Relaxed structures from a DFT study of randomly placed P atoms on Si sites in WSi2 (I4/mmm); 3.2 per 100 lattice sites, or 5% of the Si sites

They can include metastable forms, forms that only their symmetry keeps from distorting, and reference structures, such as a clean host or a free molecule. Many lattices were held, and may come from another functional. Learned potentials proposed many of the starting structures, and made any amorphous part.

A periodic cell (6 P, 120 Si and 63 W atoms), relaxed in PBEsol with the lattice free:
189
Lattice="-11.2041 4.7995 3.9081 6.4018 9.5987 7.815 1.6009 7.9992 -11.7233" pbc="T T T"
Si 1.598 7.996 -9.113
Si -4.8 11.195 -9.106
Si -1.602 11.192 -9.106
Si 1.596 11.196 -9.109
W 0.002 6.395 -7.819
W -3.202 9.601 -7.794
W -0.004 9.6 -7.815
W 3.197 9.602 -7.817
W -3.198 12.801 -7.809
Si -1.586 7.982 -6.527
Si 1.599 7.995 -6.522
Si -8.006 11.201 -6.527
Si -4.819 11.215 -6.528
Si -1.585 11.213 -6.526
Si 1.601 11.197 -6.523
Si -4.805 14.388 -6.519
Si -3.203 6.387 -5.204
Si 0.002 6.4 -5.2
Si -6.413 9.6 -5.209
P -3.199 9.599 -5.181
Si 0.014 9.599 -5.205
Si 3.2 9.596 -5.199
Si -6.407 12.797 -5.201
Si -3.199 12.806 -5.202
Si 0.002 12.795 -5.197
Si 3.187 12.781 -5.195
Si -6.42 15.982 -5.193
Si -3.187 15.978 -5.195
Si 0.004 15.995 -5.198
Si 3.186 16.009 -5.195
Si 6.421 16.01 -5.198
W -1.604 4.798 -3.903
W 1.6 4.798 -3.905
W -4.782 8.014 -3.922
W -1.618 8.019 -3.923
W 1.599 7.998 -3.902
W -8.001 11.199 -3.911
W -4.782 11.18 -3.925
W -1.617 11.178 -3.922
W 1.599 11.197 -3.904
W 4.801 11.2 -3.909
W -4.803 14.403 -3.911
W -1.596 14.396 -3.909
W 1.606 14.397 -3.909
W 4.803 14.398 -3.937
W 4.802 17.599 -3.904
Si 0.002 3.201 -2.615
Si -3.184 6.418 -2.622
Si 0.004 6.402 -2.613
Si -9.602 9.602 -2.617
Si -6.403 9.604 -2.62
Si -3.199 9.603 -2.572
Si -0.001 9.599 -2.613
Si 3.201 9.599 -2.603
Si -6.405 12.798 -2.612
Si -3.2 12.797 -2.617
Si 0.004 12.796 -2.61
Si 3.205 12.801 -2.614
Si -6.404 15.988 -2.61
Si -3.203 15.996 -2.617
Si 0.002 15.996 -2.61
Si 3.206 15.992 -2.613
Si 6.399 15.994 -2.618
P -4.797 4.802 -1.269
Si -1.591 4.798 -1.297
Si 1.601 4.799 -1.294
Si -8.001 8.005 -1.294
Si -4.801 8.01 -1.298
Si -1.597 7.999 -1.291
Si 1.604 8.004 -1.291
Si -8.003 11.201 -1.295
Si -4.804 11.203 -1.295
Si -1.597 11.203 -1.294
Si 1.605 11.198 -1.29
Si 4.798 11.197 -1.292
Si -4.802 14.395 -1.294
Si -1.603 14.396 -1.296
Si 1.6 14.397 -1.293
Si 4.802 14.397 -1.306
Si -4.788 17.581 -1.298
Si -1.598 17.594 -1.295
Si 1.605 17.599 -1.292
Si 4.797 17.599 -1.29
W -3.222 3.218 -0.017
W -0.001 3.199 -0.001
W -6.38 6.383 -0.015
W -3.219 6.38 -0.016
W -0.001 6.4 0.001
W -6.4 9.597 -0.005
W -3.198 9.596 0.01
W 0.004 9.599 0.006
W 3.203 9.598 0.026
W -6.403 12.798 0.004
W -3.203 12.796 -0.005
W -0.002 12.799 0.005
W 3.202 12.796 0.004
W -3.202 15.995 -0.002
W -0.002 15.995 0.002
W 3.2 15.997 0.003
W -3.203 19.197 -0.012
W 0.002 19.2 -0.003
Si -1.6 1.598 1.295
Si -8.001 4.8 1.292
Si -4.802 4.801 1.337
Si -1.605 4.799 1.292
Si 1.584 4.795 1.297
Si -8.003 8 1.293
Si -4.797 7.998 1.293
Si -1.603 7.999 1.294
Si 1.581 7.988 1.286
Si -8.005 11.203 1.293
Si -4.804 11.2 1.294
Si -1.601 11.2 1.295
Si 1.584 11.217 1.29
Si 4.815 11.219 1.285
Si -4.806 14.402 1.294
Si -1.6 14.4 1.294
Si 1.597 14.399 1.302
Si 4.804 14.4 1.291
Si -4.805 17.6 1.288
Si -1.604 17.596 1.291
Si 1.583 17.583 1.287
Si -9.605 6.401 2.612
Si -6.405 6.402 2.615
Si -3.198 6.401 2.614
Si -0.001 6.399 2.616
Si 3.183 6.402 2.576
Si -6.401 9.598 2.57
Si -3.203 9.596 2.617
Si -0.013 9.6 2.612
P 3.198 9.602 2.634
Si -6.405 12.802 2.619
Si -3.203 12.798 2.571
Si 0 12.804 2.621
Si 3.196 12.813 2.613
Si 6.403 12.804 2.614
Si -3.203 16 2.611
Si 0.001 15.996 2.617
Si -3.201 19.199 2.605
W -8.005 4.806 3.902
W -1.594 4.803 3.905
W 1.624 4.825 3.922
W -7.983 8.022 3.924
W -4.819 8.02 3.922
W -1.598 8.002 3.906
W 1.635 8.004 3.906
W 4.769 7.995 3.901
W -7.98 11.181 3.921
W -4.801 11.195 3.94
W -1.623 11.216 3.925
W 1.613 11.182 3.898
W 4.78 11.174 3.89
W -4.784 14.373 3.927
W -1.62 14.377 3.928
W 1.595 14.398 3.934
W -4.801 17.595 3.903
W -1.598 17.595 3.905
Si -9.605 6.398 5.199
Si -3.199 6.398 5.201
Si -0.009 6.399 5.206
P 3.203 6.393 5.179
P -6.404 9.595 5.177
Si -3.191 9.587 5.209
Si -0.002 9.599 5.199
Si 3.202 9.607 5.247
Si -6.397 12.797 5.204
P -3.202 12.798 5.179
Si -0.006 12.784 5.201
Si 3.215 12.785 5.195
Si -3.202 16.014 5.202
Si -0.014 16.018 5.193
Si -4.803 11.194 6.537
Si -1.584 11.183 6.533
Si 1.599 11.19 6.523
Si 4.806 11.2 6.523
Si -4.804 14.414 6.523
Si -1.593 14.416 6.525
W -6.423 9.618 7.807
W -3.207 9.6 7.811
W -0.001 9.603 7.816
W 6.403 9.602 7.807
W -3.201 12.799 7.791
W 0.016 12.819 7.8
W -3.199 15.996 7.813
Si -4.792 11.198 9.108
Si -1.604 11.202 9.11
Si 1.6 11.199 9.119
Si -4.796 14.397 9.102
Si -3.199 12.8 10.418

A periodic cell (6 P, 120 Si and 63 W atoms), relaxed in PBEsol with the lattice free:
189
Lattice="-11.1999 4.8002 3.9063 6.4012 9.6003 7.816 -1.6015 8.0019 -11.7251" pbc="T T T"
Si -1.602 7.995 -9.115
Si -7.986 11.194 -9.111
Si -4.797 11.199 -9.109
Si -1.601 11.197 -9.113
W -6.421 9.58 -7.836
W -3.202 9.6 -7.817
W -0.001 9.593 -7.822
Si -4.8 7.998 -6.525
Si -1.605 7.999 -6.524
Si -11.202 11.201 -6.535
Si -8.007 11.198 -6.53
Si -4.8 11.196 -6.525
Si -1.597 11.195 -6.526
Si -8.006 14.382 -6.525
Si -3.2 6.402 -5.201
Si -0.002 6.402 -5.246
Si -9.605 9.6 -5.208
Si -6.4 9.602 -5.206
Si -3.2 9.599 -5.204
Si 0.001 9.597 -5.203
Si -9.604 12.793 -5.218
Si -6.403 12.791 -5.204
Si -3.199 12.786 -5.209
Si 0.003 12.794 -5.205
Si -9.618 15.98 -5.202
Si -6.399 15.979 -5.203
P -3.195 15.997 -5.177
Si 0.01 16 -5.205
Si 3.197 15.997 -5.207
W -1.582 4.822 -3.89
W -8 7.999 -3.901
W -4.799 8.003 -3.909
W -1.581 7.983 -3.891
W -11.201 11.195 -3.922
W -8.003 11.199 -3.915
W -4.802 11.202 -3.912
W -1.598 11.201 -3.911
W 1.604 11.195 -3.914
W -8 14.397 -3.917
W -4.781 14.419 -3.928
W -1.617 14.423 -3.924
W 1.601 14.394 -3.914
W -1.618 17.584 -3.904
W 1.593 17.601 -3.908
Si -0.004 3.196 -2.611
Si -6.396 6.41 -2.615
Si -3.211 6.407 -2.609
P -0.002 6.405 -2.635
Si -9.599 9.601 -2.616
Si -6.402 9.604 -2.616
Si -3.201 9.605 -2.616
Si 0.001 9.612 -2.611
Si -9.602 12.799 -2.619
Si -6.404 12.796 -2.617
Si -3.2 12.797 -2.619
Si 0.005 12.797 -2.617
Si 3.201 12.797 -2.618
Si -9.601 15.996 -2.622
Si -6.408 15.997 -2.623
Si -3.215 15.981 -2.579
Si 0.018 15.98 -2.623
Si 3.201 15.995 -2.618
Si -4.798 4.806 -1.289
Si -1.614 4.793 -1.286
Si -11.203 8.008 -1.292
Si -7.999 8.005 -1.29
Si -4.798 8.009 -1.293
Si -1.614 8.022 -1.285
Si 1.614 8.02 -1.286
Si -8.002 11.2 -1.295
Si -4.801 11.202 -1.296
Si -1.601 11.202 -1.294
Si 1.602 11.203 -1.294
Si -8.001 14.397 -1.3
Si -4.805 14.395 -1.296
Si -1.596 14.387 -1.3
Si 1.604 14.397 -1.294
Si -8 17.594 -1.311
Si -4.815 17.598 -1.303
P -1.598 17.596 -1.273
Si 1.612 17.597 -1.299
Si -4.817 20.786 -1.303
W -3.204 3.202 0.001
W 0.001 3.206 -0.004
W -9.578 6.381 0.015
W -6.416 6.384 0.019
W -3.197 6.408 0.004
W 0.002 6.407 -0.018
W -9.62 9.618 0.017
W -6.401 9.599 -0.003
W -3.201 9.606 0.007
W 0.001 9.602 0.003
W 3.205 9.601 0.001
W -9.619 12.778 0.015
W -6.403 12.802 -0.001
W -3.202 12.806 -0.006
W 0 12.805 0.001
W 3.202 12.801 0.001
W -6.397 15.997 -0.007
W -3.182 16.021 -0.011
W -0.02 16.02 -0.019
W 3.197 15.999 0
W -6.398 19.197 -0.014
W -3.182 19.184 -0.028
Si -1.599 1.599 1.294
P -8 4.804 1.27
Si -4.785 4.806 1.3
Si -1.598 4.809 1.294
Si 1.583 4.806 1.296
Si -8.001 8.013 1.296
Si -4.793 8.006 1.295
Si -1.597 8.005 1.305
Si 1.594 8.004 1.293
Si -7.992 11.207 1.298
Si -4.801 11.206 1.295
Si -1.597 11.204 1.297
Si 1.599 11.205 1.297
Si -7.999 14.403 1.29
Si -4.804 14.405 1.293
Si -1.598 14.406 1.289
Si 1.601 14.402 1.294
Si 4.798 14.401 1.293
Si -4.802 17.601 1.29
Si -1.6 17.6 1.335
Si -9.616 6.414 2.619
Si -6.383 6.417 2.621
Si -3.192 6.407 2.619
Si -0.003 6.407 2.609
Si 3.181 6.416 2.62
Si -9.586 9.591 2.623
Si -6.396 9.605 2.574
Si -3.193 9.602 2.621
Si -0.003 9.602 2.621
Si 3.194 9.608 2.615
Si -6.399 12.807 2.615
Si -3.199 12.804 2.571
Si 0 12.804 2.615
Si 3.199 12.806 2.615
Si -6.399 16.003 2.611
Si -3.202 15.999 2.616
Si 0.004 16.001 2.612
Si -6.4 19.199 2.606
W -8.002 4.797 3.877
W -4.801 4.799 3.903
W -1.598 4.805 3.908
W 1.606 4.797 3.902
W -7.977 8.016 3.919
W -4.814 8.025 3.927
W -1.6 8.006 3.933
W 1.595 8.004 3.911
W -7.979 11.182 3.921
W -4.801 11.203 3.939
W -1.623 11.221 3.933
W 1.595 11.206 3.915
W 4.799 11.209 3.908
W -4.778 14.38 3.925
W -1.617 14.382 3.917
W 1.599 14.405 3.91
W -4.798 17.596 3.906
Si -9.6 6.392 5.194
Si -3.212 6.382 5.195
Si 0.018 6.382 5.195
Si 3.202 6.393 5.198
P -6.402 9.601 5.179
Si -3.203 9.608 5.206
Si 0.014 9.616 5.207
Si 3.198 9.604 5.204
Si -6.411 12.817 5.209
P -3.2 12.808 5.18
Si 0.014 12.806 5.208
Si 3.197 12.808 5.203
Si -6.4 16.008 5.2
Si -3.203 16.017 5.207
Si -4.799 11.203 6.534
Si -1.577 11.197 6.532
Si 1.602 11.198 6.53
Si 4.797 11.202 6.522
Si -4.816 14.424 6.529
Si -1.584 14.42 6.486
W -6.396 9.597 7.787
W -3.179 9.583 7.796
W -6.396 12.8 7.808
W -3.182 12.822 7.807
W -0.021 12.818 7.834
Si -4.806 11.198 9.099
Si -1.619 11.206 9.101
Si 1.616 11.211 9.104
Si -4.809 14.401 9.109
W -4.797 14.399 11.714

A periodic cell (6 P, 120 Si and 63 W atoms), relaxed in PBEsol with the lattice free:
189
Lattice="-4.7983 -4.8006 11.7147 -9.601 9.6027 -0.0013 -6.4005 -9.6016 -7.811" pbc="T T T"
W -12.8 -3.199 -7.784
W -15.999 0.001 -7.81
Si -8.002 -8.001 -6.52
Si -11.184 -4.814 -6.525
Si -14.418 -1.585 -6.523
Si -9.599 -6.401 -5.198
Si -6.401 -6.401 -5.242
P -12.799 -3.198 -5.178
Si -9.59 -3.199 -5.205
Si -16.002 0.003 -5.194
Si -12.804 0.008 -5.203
W -7.98 -7.98 -3.89
W -14.379 -4.78 -3.919
W -11.217 -4.777 -3.925
W -7.983 -4.816 -3.892
W -4.819 -4.82 -3.892
W -17.599 -1.599 -3.904
W -14.379 -1.617 -3.921
W -11.218 -1.618 -3.925
W -7.985 -1.58 -3.893
W -14.421 1.619 -3.892
W -11.201 1.597 -3.9
Si -9.602 -9.604 -2.617
Si -12.797 -6.395 -2.619
Si -9.611 -6.4 -2.613
P -6.401 -6.402 -2.635
Si -15.999 -3.197 -2.606
Si -12.8 -3.198 -2.57
Si -9.603 -3.199 -2.621
Si -6.4 -3.199 -2.607
Si -3.199 -3.201 -2.618
Si -16.002 -0.009 -2.61
Si -12.803 -0.002 -2.614
Si -9.613 -0.001 -2.61
P -6.4 0.003 -2.633
Si -12.792 3.2 -2.608
Si -9.602 3.201 -2.611
Si -11.2 -8.001 -1.298
Si -8.017 -8.017 -1.289
Si -14.403 -4.796 -1.287
Si -11.199 -4.8 -1.294
Si -8.017 -4.786 -1.289
Si -4.783 -4.788 -1.286
Si -17.601 -1.604 -1.292
Si -14.405 -1.601 -1.29
Si -11.2 -1.597 -1.293
Si -8.016 -1.612 -1.289
Si -4.782 -1.614 -1.286
Si -1.598 -1.603 -1.291
Si -14.385 1.586 -1.288
Si -11.202 1.601 -1.291
Si -8.016 1.617 -1.289
Si -4.784 1.616 -1.289
Si -11.201 4.801 -1.292
Si -8.003 4.803 -1.29
W -9.604 -9.603 -0.004
W -12.8 -6.399 -0.004
W -9.599 -6.4 -0.007
W -6.4 -6.402 -0.026
W -16 -3.204 0.022
W -12.803 -3.199 0.011
W -9.603 -3.197 -0.002
W -6.401 -3.199 -0.007
W -3.196 -3.201 0
W -16.001 -0.001 -0.003
W -12.796 0.001 0.002
W -9.598 0.002 -0.008
W -6.399 0.003 -0.024
W -3.2 0.003 -0.003
W -12.801 3.199 0.001
W -9.603 3.201 0.003
W -6.4 3.204 -0.004
W -9.596 6.402 0.003
Si -11.203 -11.201 1.289
Si -14.401 -8.005 1.287
Si -11.199 -8 1.29
Si -7.999 -7.996 1.288
Si -17.618 -4.817 1.285
Si -14.384 -4.815 1.288
Si -11.196 -4.801 1.292
Si -7.998 -4.804 1.288
Si -4.801 -4.805 1.29
Si -17.618 -1.584 1.284
Si -14.385 -1.582 1.29
Si -11.199 -1.599 1.296
Si -7.995 -1.597 1.29
Si -4.801 -1.596 1.289
Si -1.6 -1.598 1.295
Si -14.403 1.606 1.289
Si -11.203 1.604 1.303
Si -7.995 1.6 1.289
Si -4.8 1.598 1.288
Si -11.202 4.801 1.296
Si -8.017 4.786 1.29
Si -12.797 -9.599 2.607
Si -9.599 -9.6 2.611
Si -16 -6.412 2.608
Si -12.799 -6.402 2.61
Si -9.598 -6.401 2.608
Si -6.4 -6.401 2.6
Si -19.212 -3.199 2.606
P -16.003 -3.202 2.631
Si -12.788 -3.198 2.61
Si -9.595 -3.2 2.61
Si -6.398 -3.203 2.606
Si -3.202 -3.201 2.61
Si -16.001 0.012 2.606
Si -12.796 0.006 2.619
Si -9.603 0.006 2.57
Si -6.399 0 2.601
Si -3.2 -0.001 2.611
Si -12.798 3.2 2.614
Si -9.602 3.197 2.619
Si -6.398 3.193 2.605
Si -9.611 6.402 2.61
W -14.396 -11.196 3.9
W -11.195 -11.199 3.897
W -14.4 -7.997 3.904
W -11.198 -7.998 3.907
W -7.998 -8.003 3.905
W -17.581 -4.785 3.888
W -14.421 -4.779 3.887
W -11.202 -4.797 3.898
W -7.999 -4.799 3.9
W -4.801 -4.802 3.901
W -17.578 -1.622 3.888
W -14.417 -1.62 3.89
W -11.182 -1.577 3.926
W -8.021 -1.577 3.92
W -4.804 -1.599 3.898
W -14.394 1.599 3.904
W -11.178 1.58 3.95
W -8.018 1.586 3.92
W -4.8 1.604 3.9
W -11.197 4.796 3.91
Si -12.797 -9.598 5.196
Si -9.597 -9.598 5.195
Si -15.984 -6.384 5.188
Si -12.798 -6.402 5.195
Si -9.595 -6.403 5.196
Si -6.401 -6.4 5.195
Si -19.199 -3.199 5.192
Si -15.999 -3.199 5.238
Si -12.804 -3.2 5.192
Si -9.595 -3.212 5.199
Si -6.399 -3.203 5.192
Si -3.203 -3.2 5.197
Si -16.004 -0.001 5.193
Si -12.825 -0.015 5.195
P -9.578 -0.019 5.165
Si -6.385 0 5.197
Si -12.817 3.218 5.19
Si -9.582 3.227 5.196
Si -11.197 -8.001 6.52
Si -7.999 -8.002 6.515
Si -14.396 -4.802 6.519
Si -11.2 -4.803 6.474
Si -7.998 -4.803 6.517
Si -4.801 -4.803 6.518
Si -17.604 -1.598 6.517
Si -14.402 -1.6 6.52
Si -11.216 -1.625 6.522
Si -7.983 -1.616 6.524
Si -4.799 -1.603 6.514
Si -14.416 1.6 6.51
Si -7.974 1.617 6.517
Si -11.199 4.817 6.516
P -11.222 1.62 6.551
W -9.618 -6.38 7.823
W -6.399 -6.404 7.809
W -12.782 -3.22 7.824
W -9.618 -3.214 7.823
W -6.401 -3.202 7.807
W -16 -0.002 7.806
W -12.781 0.015 7.793
W -9.621 0.021 7.769
W -6.408 0 7.805
W -12.781 3.175 7.794
W -9.618 3.181 7.796
W -12.8 6.396 7.812
Si -7.987 -4.801 9.106
Si -4.801 -4.802 9.105
Si -11.196 -1.584 9.102
Si -8 -1.595 9.097
Si -14.401 1.6 9.102
Si -11.198 1.595 9.153
Si -6.398 -3.198 10.419
Si -9.596 0.003 10.415
Si -12.8 3.198 10.427
